Relaxed surfaces of Ga2MgSiP4 (Pmn21)

Miller indices refer to the conventional cell with roughly a = 7.8 Å, b = 6.7 Å, c = 6.3 Å. A slab's termination, or an adsorbate's site, needn't be the most stable one. Unless it was free, the lattice is the bulk crystal's, which may come from another functional.

A (210) slab with H added as an adsorbate (12 Ga, 1 H, 6 Mg, 24 P and 6 Si atoms, net moment 1 μB), relaxed in r2SCAN with the first 32 atoms held:
49
Lattice="6.3561 0 0 0 15.4063 0 0 0 22.4057" pbc="T T F"
P 0.788 12.735 5.611
P 0.913 8.551 5.805
P 0.553 1.154 5.928
P 0.767 4.779 5.999
Mg 2.982 0.991 6.322
Si 2.888 8.668 6.544
Ga 2.801 12.516 6.514
Ga 2.961 4.89 6.599
P 4.088 6.872 6.943
Mg 0.134 10.696 6.919
Ga 0.154 14.497 7.026
Ga 0.15 6.761 7.138
P 3.929 10.528 7.115
Si 0.114 2.944 7.162
P 4.162 3.023 7.218
P 4.075 14.343 7.283
P 0.853 2.993 9.301
P 0.995 14.307 9.285
Ga 3.225 2.848 9.415
Mg 3.294 6.804 9.439
P 0.753 6.871 9.446
P 0.86 10.535 9.408
Si 3.252 14.362 9.387
Ga 3.24 10.616 9.469
Ga 0.062 12.493 10.437
P 3.931 0.833 10.459
Mg 0.116 0.899 10.467
Ga 0.047 4.855 10.491
Si 0.074 8.748 10.519
P 4.038 12.574 10.497
P 4.031 4.71 10.605
P 4.173 8.802 10.621
P 0.907 8.741 12.619
Ga 3.266 1.01 12.744
P 0.995 4.667 12.683
Si 3.3 4.738 12.746
P 0.721 12.547 12.743
P 0.9 0.83 12.909
Ga 3.343 8.574 12.882
Mg 3.221 12.21 12.964
Ga 6.172 2.796 13.325
Ga 6.003 10.57 13.4
Mg 6.173 6.692 13.583
P 4.101 14.47 13.732
Si 6.325 14.394 13.794
P 3.973 2.918 13.923
P 3.746 6.521 13.982
P 4.003 10.296 14.338
H 0.375 14.255 15.217

A (210) slab with H added as an adsorbate (12 Ga, 1 H, 6 Mg, 24 P and 6 Si atoms, net moment 1 μB), relaxed in r2SCAN with the first 32 atoms held:
49
Lattice="6.3561 0 0 0 15.4063 0 0 0 22.4057" pbc="T T F"
P 0.788 12.735 5.611
P 0.913 8.551 5.805
P 0.553 1.154 5.928
P 0.767 4.779 5.999
Mg 2.982 0.991 6.322
Si 2.888 8.668 6.544
Ga 2.801 12.516 6.514
Ga 2.961 4.89 6.599
P 4.088 6.872 6.943
Mg 0.134 10.696 6.919
Ga 0.154 14.497 7.026
Ga 0.15 6.761 7.138
P 3.929 10.528 7.115
Si 0.114 2.944 7.162
P 4.162 3.023 7.218
P 4.075 14.343 7.283
P 0.853 2.993 9.301
P 0.995 14.307 9.285
Ga 3.225 2.848 9.415
Mg 3.294 6.804 9.439
P 0.753 6.871 9.446
P 0.86 10.535 9.408
Si 3.252 14.362 9.387
Ga 3.24 10.616 9.469
Ga 0.062 12.493 10.437
P 3.931 0.833 10.459
Mg 0.116 0.899 10.467
Ga 0.047 4.855 10.491
Si 0.074 8.748 10.519
P 4.038 12.574 10.497
P 4.031 4.71 10.605
P 4.173 8.802 10.621
P 0.885 8.827 12.633
P 0.972 4.621 12.703
Si 3.251 4.586 12.697
P 0.741 12.629 12.745
Ga 3.286 0.848 12.798
Ga 3.281 8.846 12.818
P 0.887 0.796 12.917
Mg 3.298 12.531 13.033
Ga 6.145 2.719 13.336
Ga 6.007 10.704 13.396
Mg 6.331 6.718 13.537
P 3.84 6.587 13.628
Si 6.188 14.417 13.778
P 3.942 2.873 13.934
P 4.065 14.602 14.224
P 3.991 10.431 14.328
H 3.36 6.466 14.954

A (210) slab with H added as an adsorbate (12 Ga, 1 H, 6 Mg, 24 P and 6 Si atoms, net moment 1 μB), relaxed in r2SCAN with the first 32 atoms held:
49
Lattice="6.3561 0 0 0 15.4063 0 0 0 22.4057" pbc="T T F"
P 0.788 12.735 5.611
P 0.913 8.551 5.805
P 0.553 1.154 5.928
P 0.767 4.779 5.999
Mg 2.982 0.991 6.322
Si 2.888 8.668 6.544
Ga 2.801 12.516 6.514
Ga 2.961 4.89 6.599
P 4.088 6.872 6.943
Mg 0.134 10.696 6.919
Ga 0.154 14.497 7.026
Ga 0.15 6.761 7.138
P 3.929 10.528 7.115
Si 0.114 2.944 7.162
P 4.162 3.023 7.218
P 4.075 14.343 7.283
P 0.853 2.993 9.301
P 0.995 14.307 9.285
Ga 3.225 2.848 9.415
Mg 3.294 6.804 9.439
P 0.753 6.871 9.446
P 0.86 10.535 9.408
Si 3.252 14.362 9.387
Ga 3.24 10.616 9.469
Ga 0.062 12.493 10.437
P 3.931 0.833 10.459
Mg 0.116 0.899 10.467
Ga 0.047 4.855 10.491
Si 0.074 8.748 10.519
P 4.038 12.574 10.497
P 4.031 4.71 10.605
P 4.173 8.802 10.621
P 0.898 8.733 12.635
P 0.988 4.684 12.676
Si 3.287 4.746 12.742
H 3.753 10.914 12.659
Ga 3.306 0.948 12.788
Ga 3.304 8.474 12.824
P 0.714 12.666 12.768
P 0.905 0.882 12.929
Mg 3.232 12.867 12.949
Ga 6.144 2.816 13.317
Ga 6.171 10.644 13.388
Si 6.037 14.516 13.39
Mg 6.164 6.668 13.579
P 3.942 2.944 13.912
P 3.745 6.527 14.019
P 3.94 10.467 14.022
P 4.097 14.729 14.302

A (210) slab with H added as an adsorbate (12 Ga, 1 H, 6 Mg, 24 P and 6 Si atoms, net moment 1 μB), relaxed in r2SCAN with the first 32 atoms held:
49
Lattice="6.3561 0 0 0 15.4063 0 0 0 22.4057" pbc="T T F"
P 0.788 12.735 5.611
P 0.913 8.551 5.805
P 0.553 1.154 5.928
P 0.767 4.779 5.999
Mg 2.982 0.991 6.322
Si 2.888 8.668 6.544
Ga 2.801 12.516 6.514
Ga 2.961 4.89 6.599
P 4.088 6.872 6.943
Mg 0.134 10.696 6.919
Ga 0.154 14.497 7.026
Ga 0.15 6.761 7.138
P 3.929 10.528 7.115
Si 0.114 2.944 7.162
P 4.162 3.023 7.218
P 4.075 14.343 7.283
P 0.853 2.993 9.301
P 0.995 14.307 9.285
Ga 3.225 2.848 9.415
Mg 3.294 6.804 9.439
P 0.753 6.871 9.446
P 0.86 10.535 9.408
Si 3.252 14.362 9.387
Ga 3.24 10.616 9.469
Ga 0.062 12.493 10.437
P 3.931 0.833 10.459
Mg 0.116 0.899 10.467
Ga 0.047 4.855 10.491
Si 0.074 8.748 10.519
P 4.038 12.574 10.497
P 4.031 4.71 10.605
P 4.173 8.802 10.621
P 0.899 8.795 12.621
Ga 3.261 0.856 12.744
P 0.953 4.695 12.663
Si 3.212 4.902 12.724
P 0.763 12.606 12.784
P 0.884 0.887 12.922
Ga 3.331 8.658 12.885
Mg 3.321 12.452 12.994
Ga 5.988 10.627 13.387
Si 6.112 14.483 13.373
P 4.077 2.96 13.493
Mg 6.185 6.734 13.579
Ga 0.061 2.893 13.915
P 3.751 6.61 14.004
P 4.127 14.581 14.124
P 3.976 10.412 14.297
H 0.402 2.989 15.421

A (210) slab with H added as an adsorbate (12 Ga, 1 H, 6 Mg, 24 P and 6 Si atoms, net moment 1 μB), relaxed in r2SCAN with the first 32 atoms held:
49
Lattice="6.3561 0 0 0 15.4063 0 0 0 22.4057" pbc="T T F"
P 0.788 12.735 5.611
P 0.913 8.551 5.805
P 0.553 1.154 5.928
P 0.767 4.779 5.999
Mg 2.982 0.991 6.322
Si 2.888 8.668 6.544
Ga 2.801 12.516 6.514
Ga 2.961 4.89 6.599
P 4.088 6.872 6.943
Mg 0.134 10.696 6.919
Ga 0.154 14.497 7.026
Ga 0.15 6.761 7.138
P 3.929 10.528 7.115
Si 0.114 2.944 7.162
P 4.162 3.023 7.218
P 4.075 14.343 7.283
P 0.853 2.993 9.301
P 0.995 14.307 9.285
Ga 3.225 2.848 9.415
Mg 3.294 6.804 9.439
P 0.753 6.871 9.446
P 0.86 10.535 9.408
Si 3.252 14.362 9.387
Ga 3.24 10.616 9.469
Ga 0.062 12.493 10.437
P 3.931 0.833 10.459
Mg 0.116 0.899 10.467
Ga 0.047 4.855 10.491
Si 0.074 8.748 10.519
P 4.038 12.574 10.497
P 4.031 4.71 10.605
P 4.173 8.802 10.621
H 4.678 6.769 12.391
P 1.002 4.642 12.713
Si 3.284 4.59 12.71
P 0.877 8.82 12.65
P 0.753 12.638 12.74
Ga 3.302 0.849 12.796
Ga 3.262 8.914 12.819
P 0.902 0.805 12.914
Mg 3.309 12.558 13.025
Ga 6.175 2.735 13.349
Ga 6.02 10.717 13.399
P 3.96 6.6 13.618
Mg 0.09 6.711 13.708
Si 6.202 14.427 13.776
P 3.965 2.866 13.931
P 4.081 14.612 14.235
P 4 10.469 14.331

A (210) slab (12 Ga, 6 Mg, 24 P and 6 Si atoms), relaxed in r2SCAN with the first 32 atoms held:
48
Lattice="6.3561 0 0 0 15.4063 0 0 0 22.4057" pbc="T T F"
P 0.788 12.735 5.611
P 0.913 8.551 5.805
P 0.553 1.154 5.928
P 0.767 4.779 5.999
Mg 2.982 0.991 6.322
Si 2.888 8.668 6.544
Ga 2.801 12.516 6.514
Ga 2.961 4.89 6.599
P 4.088 6.872 6.943
Mg 0.134 10.696 6.919
Ga 0.154 14.497 7.026
Ga 0.15 6.761 7.138
P 3.929 10.528 7.115
Si 0.114 2.944 7.162
P 4.162 3.023 7.218
P 4.075 14.343 7.283
P 0.853 2.993 9.301
P 0.995 14.307 9.285
Ga 3.225 2.848 9.415
Mg 3.294 6.804 9.439
P 0.753 6.871 9.446
P 0.86 10.535 9.408
Si 3.252 14.362 9.387
Ga 3.24 10.616 9.469
Ga 0.062 12.493 10.437
P 3.931 0.833 10.459
Mg 0.116 0.899 10.467
Ga 0.047 4.855 10.491
Si 0.074 8.748 10.519
P 4.038 12.574 10.497
P 4.031 4.71 10.605
P 4.173 8.802 10.621
P 0.895 8.765 12.623
P 0.984 4.68 12.688
Si 3.294 4.759 12.744
Ga 3.324 0.943 12.765
P 0.749 12.578 12.79
Ga 3.331 8.611 12.88
P 0.907 0.829 12.963
Mg 3.313 12.409 12.986
Ga 6.14 2.812 13.307
Ga 5.978 10.591 13.396
Si 6.064 14.438 13.358
Mg 6.159 6.711 13.585
P 3.946 2.923 13.906
P 3.731 6.549 13.979
P 4.089 14.557 14.095
P 3.963 10.373 14.297
